Relaxed structures: Fm-3m NaCl(110) on Pnma CaSnO3(100)

2 cells of NaCl(110) on 1 of CaSnO3(100), with [001] along [001]; the film is strained by +0.4% and −0.7% in the plane and +0.1% along its normal. The learned potential PET-MAD placed the film on the substrate, for up to three pairs of terminations. DFT then relaxed up to 6 Å on each side of the interface, with the rest of the substrate held and the rest of the film rigid, and the same atoms of each slab alone.

The interface (14 Ca, 20 Cl, 20 Na, 42 O and 14 Sn atoms), relaxed in r2SCAN+rVV10:
110
Lattice="5.5101 0 0 0 7.8854 0 0 0 51.84" pbc="T T F"
O 3.823 0.141 6.674
O 3.823 3.803 6.673
O 0.665 1.971 7.333
Ca 2.985 5.915 7.31
Sn 5.473 0.09 7.718
Ca 2.873 1.973 7.694
Sn 5.473 3.852 7.718
O 5.249 5.913 7.76
O 1.73 4.329 8.662
O 1.729 7.498 8.663
O 4.532 0.382 9.475
O 4.531 3.558 9.472
O 2.195 1.971 10.185
Ca 0.1 5.914 10.161
Sn 2.762 0.019 10.433
Sn 2.761 3.922 10.434
O 3.309 5.913 10.598
Ca 5.467 1.971 10.828
O 1.115 4.371 11.604
O 1.115 7.458 11.604
O 3.842 0.425 12.158
O 3.842 3.517 12.158
Ca 2.678 5.914 12.993
O 0.57 1.971 13.081
Sn 0 0 13.299
Sn 0 3.943 13.299
O 4.94 5.914 13.516
Ca 2.832 1.971 13.605
O 1.668 4.368 14.44
O 1.668 7.46 14.44
O 4.423 0.425 14.999
O 4.423 3.517 14.999
Ca 0.077 5.914 15.834
O 2.185 1.971 15.923
Sn 2.755 0 16.14
Sn 2.755 3.943 16.14
Ca 5.433 1.971 16.446
O 3.325 5.914 16.358
O 1.087 4.368 17.281
O 1.087 7.46 17.281
O 3.842 0.425 17.84
O 3.842 3.517 17.84
Ca 2.678 5.914 18.675
O 0.57 1.971 18.764
Sn 0 0 18.982
Sn 0 3.943 18.982
O 4.94 5.914 19.199
Ca 2.832 1.971 19.288
O 1.668 4.368 20.123
O 1.668 7.46 20.123
O 4.404 0.429 20.677
O 4.404 3.513 20.677
Ca 0.058 5.914 21.475
O 2.206 1.971 21.66
Sn 2.753 3.955 21.834
Sn 2.753 7.872 21.834
Ca 5.422 1.971 22.129
O 3.314 5.914 22.077
O 1.008 4.318 22.835
O 1.008 7.51 22.834
O 3.812 0.409 23.587
O 3.811 3.533 23.587
O 0.341 1.971 24.517
Ca 2.665 5.913 24.476
Sn 0.032 4.011 24.589
Sn 0.032 7.816 24.589
O 4.893 5.914 24.82
Ca 2.646 1.971 24.944
O 1.715 4.118 25.591
O 1.716 7.71 25.59
Cl 4.346 0.138 27.344
Cl 4.346 3.793 27.342
Na 1.573 3.992 27.726
Na 1.573 7.824 27.725
Na 4.353 5.908 29.268
Na 4.373 1.965 29.397
Cl 1.618 1.965 29.514
Cl 1.601 5.908 29.552
Cl 4.366 3.948 31.38
Cl 4.366 7.867 31.38
Na 1.611 0 31.47
Na 1.611 3.929 31.471
Cl 1.612 1.965 33.395
Na 4.367 1.965 33.395
Cl 1.612 5.907 33.395
Na 4.367 5.907 33.395
Na 1.612 3.936 35.359
Cl 4.367 3.936 35.359
Na 1.612 7.879 35.359
Cl 4.367 7.879 35.359
Cl 1.612 1.965 37.323
Na 4.367 1.965 37.323
Cl 1.612 5.907 37.323
Na 4.367 5.907 37.323
Na 1.612 3.936 39.288
Cl 4.367 3.936 39.288
Na 1.612 7.879 39.288
Cl 4.367 7.879 39.288
Na 4.365 1.966 41.221
Na 4.365 5.908 41.221
Cl 1.612 1.964 41.269
Cl 1.612 5.907 41.269
Cl 4.369 3.937 43.191
Cl 4.369 7.879 43.191
Na 1.616 3.939 43.288
Na 1.616 7.882 43.288
Na 4.367 1.963 45.002
Na 4.367 5.906 45.002
Cl 1.614 1.965 45.208
Cl 1.614 5.908 45.208

The strained slab of Fm-3m NaCl(110) alone (20 Cl and 20 Na atoms), relaxed in r2SCAN+rVV10:
40
Lattice="5.5101 0 0 0 7.8854 0 0 0 32" pbc="T T F"
Cl 4.364 3.928 7.132
Cl 4.373 7.875 7.13
Na 1.599 3.933 7.331
Na 1.612 7.878 7.33
Na 4.37 1.96 9.048
Na 4.373 5.904 9.043
Cl 1.613 1.963 9.148
Cl 1.617 5.908 9.149
Na 1.619 3.934 11.124
Cl 4.373 3.933 11.081
Na 1.617 7.879 11.126
Cl 4.372 7.876 11.082
Cl 1.619 1.964 13.057
Na 4.374 1.964 13.057
Cl 1.619 5.906 13.057
Na 4.374 5.906 13.057
Na 1.619 3.935 15.021
Cl 4.374 3.935 15.021
Na 1.619 7.878 15.021
Cl 4.374 7.878 15.021
Cl 1.619 1.964 16.986
Na 4.374 1.964 16.986
Cl 1.619 5.906 16.986
Na 4.374 5.906 16.986
Na 1.619 3.935 18.95
Cl 4.374 3.935 18.95
Na 1.619 7.878 18.95
Cl 4.374 7.878 18.95
Cl 1.619 1.963 20.931
Na 4.372 1.964 20.883
Cl 1.619 5.905 20.931
Na 4.372 5.907 20.883
Cl 4.376 3.935 22.854
Cl 4.376 7.878 22.854
Na 1.623 3.938 22.951
Na 1.623 7.88 22.951
Na 4.374 1.962 24.664
Na 4.374 5.904 24.664
Cl 1.621 1.964 24.87
Cl 1.621 5.906 24.87
